Relaxed structures from a DFT study of interstitial H at the Σ3 (112)[1-10] symmetric tilt grain boundary in L12 Al3Sc

They can include metastable forms and reference structures, such as a clean host or a free molecule. Learned potentials proposed many of the starting structures, and made any amorphous part.

A periodic cell (Al180HSc60), relaxed in r2SCAN with the first 40 atoms held:
241
Lattice="11.5587 7.0782 0 -11.5587 7.0782 0 0 0 25.6101" pbc="T T T"
Sc 0 2.244 0.125
Sc 0 9.322 0.125
Al -7.167 4.613 0.354
Al -4.392 4.613 0.354
Al 4.392 4.613 0.354
Al 7.167 4.613 0.354
Al -1.486 4.699 0.416
Al 1.485 4.699 0.416
Al -1.486 11.777 0.416
Al 1.485 11.777 0.416
Sc -2.957 2.21 0.86
Sc 2.957 2.21 0.86
Al -5.78 9.195 0.866
Al 5.779 9.195 0.866
Sc -2.957 9.288 0.86
Sc 2.957 9.288 0.86
Al -10.169 7.025 1.826
Al -1.39 7.025 1.826
Al 1.39 7.025 1.826
Al 10.169 7.025 1.826
Al -7.186 6.944 1.862
Al -4.374 6.944 1.862
Al 4.373 6.943 1.862
Al 7.185 6.943 1.862
Al -5.78 4.835 23.697
Sc -2.883 4.805 23.654
Sc 2.883 4.805 23.654
Al 5.779 4.835 23.697
Sc -2.883 11.883 23.654
Sc 2.883 11.883 23.654
Al 0 4.733 23.753
Al 0 11.811 23.753
Al -9.997 7.127 24.718
Al -1.562 7.127 24.718
Al 1.562 7.127 24.718
Al 9.997 7.127 24.718
Al -7.208 7.172 24.718
Al -4.351 7.172 24.718
Al 4.351 7.172 24.718
Al 7.208 7.172 24.718
Al -2.899 4.57 2.745
Al 2.902 4.57 2.745
Al -2.9 11.648 2.746
Al 2.902 11.648 2.745
Sc -5.778 4.561 2.778
Sc 0.001 4.614 2.779
Sc 5.78 4.561 2.778
Sc 0.001 11.693 2.778
Al -1.423 2.218 3.41
Al 1.424 2.22 3.412
Al -1.422 9.295 3.41
Al 1.424 9.297 3.411
Al -7.222 9.277 3.472
Al -4.335 9.277 3.473
Al 4.337 9.276 3.471
Al 7.224 9.278 3.473
Sc -8.673 6.963 4.357
Al -5.778 6.959 4.356
Sc -2.882 6.963 4.359
Al 0.001 6.979 4.352
Sc 2.885 6.962 4.357
Al 5.78 6.959 4.356
Sc 8.676 6.964 4.357
Al 0.002 14.058 4.351
Al -7.223 4.608 5.229
Al -4.331 4.608 5.229
Al -1.442 4.619 5.225
Al 1.446 4.618 5.224
Al 4.335 4.608 5.23
Al 7.227 4.608 5.228
Al -1.443 11.696 5.223
Al 1.447 11.695 5.222
Al -2.88 2.249 5.988
Sc 0.001 2.253 5.98
Al 2.883 2.251 5.989
Sc -5.778 9.312 6
Al -2.88 9.327 5.988
Sc 0.001 9.331 5.976
Al 2.884 9.328 5.988
Sc 5.781 9.312 6
Al -7.229 6.949 6.859
Al -4.326 6.949 6.86
Al 4.329 6.949 6.86
Al 7.232 6.949 6.859
Al -10.117 6.961 6.868
Al -1.436 6.961 6.871
Al 1.44 6.96 6.87
Al 10.121 6.963 6.868
Al 0.002 11.689 7.747
Al -5.777 4.586 7.752
Sc -2.891 4.604 7.767
Al 0.002 4.612 7.753
Sc 2.895 4.604 7.767
Al 5.781 4.587 7.752
Sc -2.891 11.684 7.765
Sc 2.896 11.683 7.765
Al -1.43 2.238 8.481
Al 1.435 2.239 8.482
Al -7.227 9.293 8.472
Al -4.329 9.295 8.473
Al -1.43 9.316 8.478
Al 1.435 9.317 8.479
Al 4.331 9.294 8.47
Al 7.23 9.294 8.474
Sc -5.778 6.945 9.336
Sc 5.781 6.945 9.335
Al -8.655 6.95 9.386
Al -2.903 6.949 9.387
Al 2.907 6.949 9.385
Sc 0.002 6.975 9.405
Al 8.659 6.951 9.386
Sc 0.002 14.051 9.4
Al -1.489 4.69 10.386
Al 1.494 4.69 10.384
Al -1.491 11.771 10.373
Al 1.498 11.77 10.373
Al -7.195 4.658 10.479
Al -4.354 4.66 10.492
Al 4.36 4.659 10.489
Al 7.201 4.659 10.479
Sc -2.883 2.268 10.85
Sc -2.882 9.352 10.848
Sc 2.887 9.351 10.848
Al 0.001 2.334 10.949
Sc 2.887 2.268 10.851
Al -5.775 9.318 10.893
Al 5.778 9.317 10.893
Al 0.002 9.42 10.941
Al -10.003 7.032 11.914
Al -7.209 6.982 11.917
Al -4.358 6.983 11.913
Al -1.574 7.03 11.91
Al 1.578 7.031 11.91
Al 4.361 6.984 11.913
Al 7.212 6.981 11.915
Al 10.006 7.03 11.913
Sc 0.002 11.906 12.923
Sc 0.003 4.877 12.982
Al -1.479 2.386 13.218
Al 1.485 2.386 13.22
Al -1.47 9.445 13.219
Al 1.475 9.445 13.22
Al -7.159 9.53 13.159
Al -4.382 9.536 13.163
Al 4.386 9.535 13.164
Al 7.162 9.531 13.158
Sc -2.992 4.858 13.655
Sc 2.994 4.858 13.655
Al -5.796 4.952 13.661
Al 5.799 4.953 13.662
Sc -2.945 11.94 13.665
Sc 2.947 11.937 13.667
H 0.002 6.082 14.555
Al -10.17 7.132 14.632
Al -1.425 7.141 14.631
Al 1.428 7.139 14.631
Al 10.174 7.134 14.63
Al -7.19 7.209 14.667
Al -4.398 7.206 14.663
Al 4.403 7.205 14.664
Al 7.195 7.208 14.668
Al -2.904 2.499 15.546
Al 2.906 2.5 15.547
Sc 0 2.463 15.589
Sc -5.779 9.592 15.584
Al -2.903 9.6 15.556
Sc 0.001 9.55 15.591
Al 2.904 9.601 15.558
Sc 5.781 9.592 15.584
Al -1.454 4.833 16.242
Al 1.455 4.835 16.239
Al -1.419 11.942 16.219
Al 1.422 11.944 16.219
Al -7.228 4.876 16.278
Al -4.348 4.876 16.278
Al 4.35 4.874 16.278
Al 7.228 4.877 16.277
Sc -2.878 7.187 17.145
Sc 2.879 7.187 17.147
Al 0.001 0.101 17.16
Sc -8.675 7.192 17.168
Al -5.78 7.195 17.163
Al 0 7.188 17.172
Al 5.782 7.196 17.164
Sc 8.676 7.192 17.167
Al -1.448 2.457 18.03
Al 1.447 2.456 18.032
Al -7.225 9.547 18.033
Al -4.331 9.545 18.034
Al -1.446 9.539 18.031
Al 1.445 9.538 18.033
Al 4.331 9.545 18.034
Al 7.224 9.547 18.034
Sc -5.783 4.842 18.807
Al -2.885 4.825 18.794
Sc 0.001 4.819 18.786
Al 2.886 4.826 18.794
Sc 5.784 4.842 18.807
Al -2.88 11.903 18.793
Sc 0.001 11.903 18.784
Al 2.881 11.904 18.793
Al -10.119 7.192 19.678
Al -7.231 7.205 19.666
Al -4.323 7.202 19.663
Al -1.441 7.193 19.671
Al 1.441 7.192 19.671
Al 4.323 7.202 19.663
Al 7.231 7.206 19.667
Al 10.119 7.193 19.678
Sc -2.897 2.471 20.571
Al -0.001 2.463 20.555
Sc 2.896 2.471 20.57
Sc -2.894 9.55 20.572
Al 0 9.542 20.554
Sc 2.892 9.549 20.572
Al -5.778 9.568 20.558
Al 5.777 9.567 20.557
Al -1.433 4.836 21.282
Al 1.432 4.837 21.282
Al -7.23 4.861 21.279
Al -4.33 4.86 21.277
Al 4.331 4.86 21.279
Al 7.231 4.862 21.277
Al -1.432 11.914 21.285
Al 1.431 11.915 21.285
Sc -5.778 7.209 22.142
Sc 5.779 7.209 22.142
Sc 0 0.1 22.214
Al -8.655 7.205 22.192
Al -2.902 7.204 22.189
Sc 0 7.176 22.207
Al 2.902 7.204 22.191
Al 8.655 7.205 22.191
Al -1.496 2.384 23.181
Al 1.494 2.384 23.181
Al -1.493 9.462 23.178
Al 1.492 9.461 23.179
Al -7.199 9.496 23.29
Al -4.36 9.496 23.287
Al 4.357 9.495 23.289
Al 7.197 9.496 23.29

A periodic cell (Al180HSc60), relaxed in r2SCAN with the first 40 atoms held:
241
Lattice="11.5587 7.0782 0 -11.5587 7.0782 0 0 0 25.6101" pbc="T T T"
Sc 0 2.244 0.125
Sc 0 9.322 0.125
Al -7.167 4.613 0.354
Al -4.392 4.613 0.354
Al 4.392 4.613 0.354
Al 7.167 4.613 0.354
Al -1.486 4.699 0.416
Al 1.485 4.699 0.416
Al -1.486 11.777 0.416
Al 1.485 11.777 0.416
Sc -2.957 2.21 0.86
Sc 2.957 2.21 0.86
Al -5.78 9.195 0.866
Al 5.779 9.195 0.866
Sc -2.957 9.288 0.86
Sc 2.957 9.288 0.86
Al -10.169 7.025 1.826
Al -1.39 7.025 1.826
Al 1.39 7.025 1.826
Al 10.169 7.025 1.826
Al -7.186 6.944 1.862
Al -4.374 6.944 1.862
Al 4.373 6.943 1.862
Al 7.185 6.943 1.862
Al -5.78 4.835 23.697
Sc -2.883 4.805 23.654
Sc 2.883 4.805 23.654
Al 5.779 4.835 23.697
Sc -2.883 11.883 23.654
Sc 2.883 11.883 23.654
Al 0 4.733 23.753
Al 0 11.811 23.753
Al -9.997 7.127 24.718
Al -1.562 7.127 24.718
Al 1.562 7.127 24.718
Al 9.997 7.127 24.718
Al -7.208 7.172 24.718
Al -4.351 7.172 24.718
Al 4.351 7.172 24.718
Al 7.208 7.172 24.718
Al -2.9 4.571 2.744
Al 2.902 4.57 2.744
Al 2.902 11.649 2.744
Al -2.9 11.65 2.744
Sc -5.779 4.562 2.777
Sc 0.001 4.615 2.778
Sc 5.78 4.561 2.777
Sc 0.001 11.694 2.778
Al -1.422 2.219 3.408
Al 1.423 2.22 3.409
Al -1.423 9.297 3.408
Al 1.423 9.299 3.409
Al -7.222 9.278 3.469
Al -4.334 9.279 3.471
Al 4.336 9.277 3.469
Al 7.224 9.279 3.471
Al 0.001 6.982 4.349
Sc -8.674 6.964 4.356
Al -5.779 6.961 4.353
Sc -2.882 6.965 4.356
Sc 2.885 6.964 4.356
Al 5.78 6.96 4.354
Sc 8.676 6.966 4.36
Al 0.001 14.06 4.35
Al -7.225 4.609 5.226
Al -4.332 4.61 5.225
Al -1.442 4.62 5.221
Al 1.447 4.619 5.22
Al 4.336 4.609 5.226
Al 7.228 4.61 5.227
Al -1.444 11.699 5.222
Al 1.444 11.698 5.22
Al -2.88 2.251 5.987
Sc 0 2.256 5.976
Al 2.884 2.253 5.984
Sc -5.777 9.314 5.997
Al -2.88 9.33 5.986
Sc -0.001 9.335 5.973
Al 2.881 9.332 5.983
Sc 5.781 9.313 5.999
Al -10.12 6.964 6.866
Al -7.231 6.952 6.856
Al -4.327 6.953 6.855
Al -1.436 6.966 6.866
Al 1.441 6.965 6.866
Al 4.33 6.952 6.856
Al 7.233 6.954 6.861
Al 10.119 6.968 6.871
Al -5.779 4.59 7.748
Al 0.004 4.615 7.748
Al 5.782 4.59 7.749
Al -0.001 11.696 7.745
Sc -2.89 4.607 7.751
Sc 2.899 4.608 7.758
Sc -2.893 11.688 7.765
Sc 2.892 11.686 7.759
Al -1.43 2.245 8.482
Al 1.44 2.242 8.473
Al -7.225 9.297 8.466
Al -4.327 9.295 8.471
Al -1.432 9.32 8.477
Al 1.428 9.323 8.473
Al 4.325 9.296 8.464
Al 7.231 9.299 8.478
Sc -5.782 6.949 9.331
Sc 5.778 6.946 9.331
Al -8.656 6.953 9.38
Al -2.901 6.951 9.377
Sc 0.004 6.98 9.404
Al 2.905 6.954 9.378
Al 8.654 6.956 9.396
Sc 0 14.057 9.401
Al -1.48 4.697 10.347
Al -4.367 4.663 10.415
Al 1.509 4.697 10.366
Al -1.494 11.769 10.37
Al 1.488 11.773 10.367
Al -7.207 4.663 10.48
Al 4.369 4.66 10.477
Al 7.204 4.658 10.483
Sc 2.897 2.272 10.844
Sc -2.882 9.343 10.849
Sc 2.871 9.352 10.838
Sc -2.883 2.287 10.883
Al 0.024 2.355 10.921
Al -5.774 9.319 10.892
Al 5.757 9.329 10.874
Al -0.003 9.422 10.944
Al -10.002 7.036 11.912
Al -7.207 6.983 11.917
Al -4.355 6.96 11.911
Al -1.562 7.017 11.914
Al 1.564 7.034 11.91
Al 4.357 6.989 11.911
Al 7.205 6.975 11.918
Al 9.988 7.018 11.914
H -2.947 3.059 12.68
Sc 0.019 4.837 12.916
Sc -0.004 11.908 12.92
Al -1.317 2.318 13.223
Al 1.518 2.388 13.221
Al -1.483 9.444 13.22
Al -7.157 9.544 13.161
Al -4.387 9.523 13.162
Al 1.481 9.46 13.22
Al 7.019 9.48 13.168
Al 4.34 9.55 13.158
Sc -2.962 4.816 13.672
Sc 2.969 4.874 13.669
Al -5.789 4.965 13.677
Al 5.788 4.956 13.672
Sc -2.955 11.929 13.669
Sc 2.946 11.955 13.673
Al -10.177 7.138 14.63
Al -1.388 7.115 14.628
Al 1.389 7.13 14.629
Al 10.158 7.112 14.643
Al -7.182 7.215 14.667
Al -4.369 7.2 14.666
Al 4.389 7.215 14.664
Al 7.206 7.2 14.675
Al -2.899 9.574 15.55
Al -2.894 2.484 15.563
Sc 0.005 2.464 15.595
Al 2.908 2.51 15.556
Sc -0.001 9.536 15.585
Sc -5.774 9.59 15.586
Al 2.895 9.588 15.556
Sc 5.78 9.598 15.586
Al -1.424 4.852 16.228
Al 1.428 4.861 16.217
Al -1.423 11.924 16.226
Al 1.421 11.937 16.22
Al -7.225 4.88 16.279
Al -4.333 4.874 16.286
Al 4.342 4.877 16.279
Al 7.226 4.869 16.282
Al 0 0.095 17.164
Sc -8.676 7.191 17.164
Al -5.777 7.193 17.161
Sc -2.882 7.187 17.164
Al 0.001 7.171 17.157
Sc 2.887 7.19 17.161
Al 5.784 7.195 17.163
Sc 8.678 7.183 17.173
Al -1.445 2.455 18.034
Al 1.447 2.456 18.037
Al -7.224 9.545 18.036
Al -4.332 9.542 18.037
Al -1.444 9.531 18.03
Al 1.444 9.533 18.031
Al 4.332 9.544 18.037
Al 7.226 9.543 18.038
Sc -5.78 4.842 18.807
Al -2.881 4.826 18.798
Sc 0.003 4.82 18.785
Al 2.884 4.827 18.794
Sc 5.781 4.841 18.807
Al -2.88 11.899 18.798
Sc 0.001 11.897 18.785
Al 2.881 11.903 18.794
Al -10.119 7.19 19.678
Al -7.231 7.204 19.667
Al -4.327 7.204 19.667
Al -1.438 7.191 19.677
Al 1.44 7.19 19.676
Al 4.328 7.204 19.666
Al 7.231 7.204 19.669
Al 10.121 7.19 19.68
Sc -2.894 2.47 20.573
Al 0.001 2.461 20.558
Sc 2.894 2.471 20.574
Sc -2.893 9.548 20.573
Al 0.001 9.539 20.557
Sc 2.894 9.549 20.573
Al -5.779 9.567 20.56
Al 5.78 9.566 20.559
Al -1.432 4.835 21.285
Al 1.432 4.837 21.285
Al -7.228 4.86 21.279
Al -4.328 4.86 21.277
Al 4.33 4.861 21.279
Al 7.23 4.86 21.278
Al -1.431 11.913 21.287
Al 1.432 11.914 21.285
Sc -5.779 7.208 22.142
Sc 5.78 7.208 22.143
Sc 0 0.098 22.214
Al -8.656 7.203 22.192
Al -2.903 7.204 22.191
Sc 0.001 7.177 22.213
Al 2.903 7.203 22.192
Al 8.655 7.203 22.191
Al -1.495 2.383 23.182
Al 1.494 2.383 23.182
Al -1.494 9.462 23.18
Al 1.493 9.461 23.181
Al -7.2 9.495 23.292
Al -4.36 9.496 23.289
Al 4.358 9.494 23.291
Al 7.198 9.495 23.291

A periodic cell (Al180HSc60), relaxed in r2SCAN with the first 40 atoms held:
241
Lattice="11.5587 7.0782 0 -11.5587 7.0782 0 0 0 25.6101" pbc="T T T"
Sc 0 2.244 0.125
Sc 0 9.322 0.125
Al -7.167 4.613 0.354
Al -4.392 4.613 0.354
Al 4.392 4.613 0.354
Al 7.167 4.613 0.354
Al -1.486 4.699 0.416
Al 1.485 4.699 0.416
Al -1.486 11.777 0.416
Al 1.485 11.777 0.416
Sc -2.957 2.21 0.86
Sc 2.957 2.21 0.86
Al -5.78 9.195 0.866
Al 5.779 9.195 0.866
Sc -2.957 9.288 0.86
Sc 2.957 9.288 0.86
Al -10.169 7.025 1.826
Al -1.39 7.025 1.826
Al 1.39 7.025 1.826
Al 10.169 7.025 1.826
Al -7.186 6.944 1.862
Al -4.374 6.944 1.862
Al 4.373 6.943 1.862
Al 7.185 6.943 1.862
Al -5.78 4.835 23.697
Sc -2.883 4.805 23.654
Sc 2.883 4.805 23.654
Al 5.779 4.835 23.697
Sc -2.883 11.883 23.654
Sc 2.883 11.883 23.654
Al 0 4.733 23.753
Al 0 11.811 23.753
Al -9.997 7.127 24.718
Al -1.562 7.127 24.718
Al 1.562 7.127 24.718
Al 9.997 7.127 24.718
Al -7.208 7.172 24.718
Al -4.351 7.172 24.718
Al 4.351 7.172 24.718
Al 7.208 7.172 24.718
Al -2.9 4.573 2.744
Al 2.901 4.571 2.744
Al 2.9 11.65 2.742
Al -2.9 11.651 2.744
Sc -5.779 4.562 2.777
Sc 0 4.616 2.779
Sc 5.779 4.563 2.777
Sc 0 11.694 2.777
Al -1.424 2.22 3.408
Al 1.422 2.221 3.409
Al -1.424 9.298 3.408
Al 1.421 9.299 3.408
Al -7.223 9.279 3.469
Al -4.336 9.28 3.471
Al 4.335 9.278 3.468
Al 7.223 9.279 3.47
Al 0 6.983 4.35
Al -0.001 14.062 4.349
Sc -8.676 6.966 4.354
Al -5.78 6.963 4.353
Sc -2.883 6.968 4.357
Sc 2.883 6.965 4.356
Al 5.778 6.961 4.354
Sc 8.674 6.968 4.358
Al -7.224 4.612 5.222
Al -4.331 4.612 5.224
Al -1.444 4.623 5.222
Al 1.444 4.622 5.221
Al 4.334 4.613 5.228
Al 7.226 4.613 5.227
Al -1.445 11.701 5.222
Al 1.442 11.699 5.215
Al -2.882 2.253 5.987
Sc -0.002 2.258 5.974
Al 2.881 2.255 5.985
Sc -5.78 9.317 5.997
Al -2.882 9.332 5.986
Sc -0.003 9.337 5.975
Al 2.881 9.332 5.983
Sc 5.78 9.315 5.994
Al -10.123 6.968 6.863
Al -7.232 6.957 6.853
Al -4.329 6.956 6.857
Al -1.44 6.968 6.868
Al 1.438 6.967 6.866
Al 4.328 6.954 6.857
Al 7.229 6.954 6.861
Al 10.118 6.968 6.868
Al -5.782 4.596 7.736
Al -0.002 4.62 7.745
Al -0.004 11.696 7.744
Sc 2.885 11.69 7.738
Sc -2.894 4.61 7.759
Sc 2.892 4.611 7.759
Al 5.779 4.595 7.751
Sc -2.894 11.689 7.763
Al -1.434 2.244 8.479
Al 1.428 2.245 8.475
Al -7.231 9.3 8.466
Al -4.331 9.299 8.471
Al -1.433 9.322 8.478
Al 1.431 9.325 8.477
Al 4.325 9.302 8.464
Al 7.225 9.303 8.474
Sc -5.781 6.952 9.337
Sc 5.776 6.956 9.34
Al -8.659 6.96 9.375
Al -2.902 6.955 9.382
Sc 0.001 6.983 9.405
Al 2.901 6.956 9.379
Al 8.655 6.957 9.385
Sc -0.001 14.056 9.405
Al -7.198 4.656 10.366
Al -1.491 4.694 10.366
Al 1.488 4.697 10.363
Al -1.495 11.771 10.372
Al 1.499 11.769 10.357
Al -4.358 4.662 10.451
Al 4.362 4.66 10.458
Al 7.201 4.663 10.479
Sc 2.877 2.288 10.841
Sc -2.885 9.347 10.85
Sc 2.887 9.344 10.849
Sc -2.887 2.277 10.853
Al -0.003 2.344 10.946
Al -5.783 9.336 10.884
Al 5.77 9.342 10.899
Al 0.003 9.424 10.947
Al -9.99 7.032 11.907
Al -7.215 7.024 11.894
Al -4.358 6.976 11.915
Al -1.561 7.026 11.915
Al 1.561 7.025 11.915
Al 4.346 6.956 11.919
Al 7.205 6.987 11.919
Al 10 7.026 11.914
H -6.9 4.861 12.513
Sc 0.004 4.825 12.923
Sc 0.016 11.909 12.919
Al -1.481 2.371 13.223
Al 1.491 2.369 13.219
Al 4.382 9.439 13.19
Al -4.39 9.533 13.16
Al -1.479 9.455 13.221
Al 1.493 9.459 13.224
Al 7.164 9.547 13.172
Al -7.171 9.554 13.155
Sc 3.023 11.936 13.646
Sc -2.943 4.859 13.677
Sc 2.951 4.858 13.679
Al 5.779 4.956 13.677
Sc -2.956 11.941 13.663
Al -5.729 4.912 13.844
Al -10.158 7.119 14.625
Al -1.381 7.128 14.631
Al 1.397 7.127 14.635
Al 10.183 7.122 14.63
Al -7.178 7.224 14.664
Al -4.365 7.209 14.664
Al 4.378 7.182 14.685
Al 7.192 7.207 14.669
Al -2.891 2.494 15.556
Sc 0.005 2.457 15.585
Al 2.903 2.497 15.551
Sc 0.002 9.534 15.587
Sc -5.776 9.596 15.582
Al -2.896 9.584 15.55
Al 2.902 9.577 15.561
Sc 5.784 9.575 15.605
Al -1.414 4.852 16.223
Al 1.426 4.853 16.224
Al -1.414 11.931 16.213
Al 1.437 11.93 16.21
Al -7.22 4.869 16.288
Al -4.304 4.858 16.315
Al 4.333 4.866 16.29
Al 7.229 4.873 16.279
Al 0.005 0.091 17.155
Sc -8.672 7.186 17.168
Al -5.777 7.191 17.156
Sc -2.878 7.188 17.165
Al 0.003 7.17 17.161
Sc 2.886 7.184 17.174
Al 5.784 7.187 17.171
Sc 8.682 7.183 17.165
Al -1.441 2.453 18.03
Al 1.447 2.453 18.03
Al -7.224 9.542 18.034
Al -4.331 9.543 18.033
Al -1.441 9.533 18.029
Al 1.445 9.53 18.034
Al 4.333 9.541 18.044
Al 7.232 9.538 18.046
Sc -5.778 4.839 18.811
Al -2.876 4.822 18.803
Sc 0.004 4.818 18.787
Al 2.884 4.822 18.799
Sc 5.782 4.839 18.808
Al -2.878 11.9 18.795
Sc 0.004 11.897 18.78
Al 2.883 11.902 18.8
Al -10.118 7.188 19.676
Al -7.229 7.201 19.667
Al -4.325 7.203 19.667
Al -1.437 7.19 19.677
Al 1.441 7.188 19.681
Al 4.33 7.201 19.672
Al 7.237 7.199 19.67
Al 10.123 7.188 19.676
Sc -2.891 2.468 20.575
Al 0.003 2.459 20.556
Sc 2.895 2.468 20.572
Sc -2.892 9.547 20.569
Al 0.002 9.538 20.557
Sc 2.895 9.547 20.573
Al -5.778 9.565 20.558
Al 5.781 9.564 20.564
Al -1.429 4.833 21.288
Al 1.433 4.834 21.287
Al -7.227 4.858 21.282
Al -4.328 4.858 21.279
Al 4.331 4.858 21.281
Al 7.232 4.858 21.278
Al -1.43 11.911 21.285
Al 1.432 11.913 21.285
Sc -5.778 7.207 22.141
Sc 5.782 7.207 22.145
Sc 0.002 0.097 22.213
Al -8.654 7.203 22.192
Al -2.902 7.204 22.191
Sc 0.001 7.176 22.214
Al 2.904 7.203 22.193
Al 8.658 7.202 22.191
Al -1.494 2.383 23.182
Al 1.494 2.383 23.18
Al -1.494 9.462 23.18
Al 1.493 9.462 23.18
Al -7.199 9.494 23.291
Al -4.36 9.496 23.289
Al 4.359 9.494 23.293
Al 7.199 9.496 23.291
